Relaxed crystal structures

Nb4NiBi2 (I4/mcm), relaxed in revTPSS:
{"group": "I4/mcm", "cell": {"a": 10.617, "c": 4.81}, "sites": [["Nb", "16k", 0.0849, 0.1995, 0], ["Ni", "4a", 0, 0, 0.25], ["Bi", "8h", 0.1366, 0.6366, 0]]}

Nb5GeB2 (I4/mcm), relaxed in r2SCAN:
{"group": "I4/mcm", "cell": {"a": 6.278, "c": 11.706}, "sites": [["Nb", "4c", 0, 0, 0], ["Nb", "16l", 0.1683, 0.6683, 0.1359], ["Ge", "4a", 0, 0, 0.25], ["B", "8h", 0.386, 0.886, 0]]}
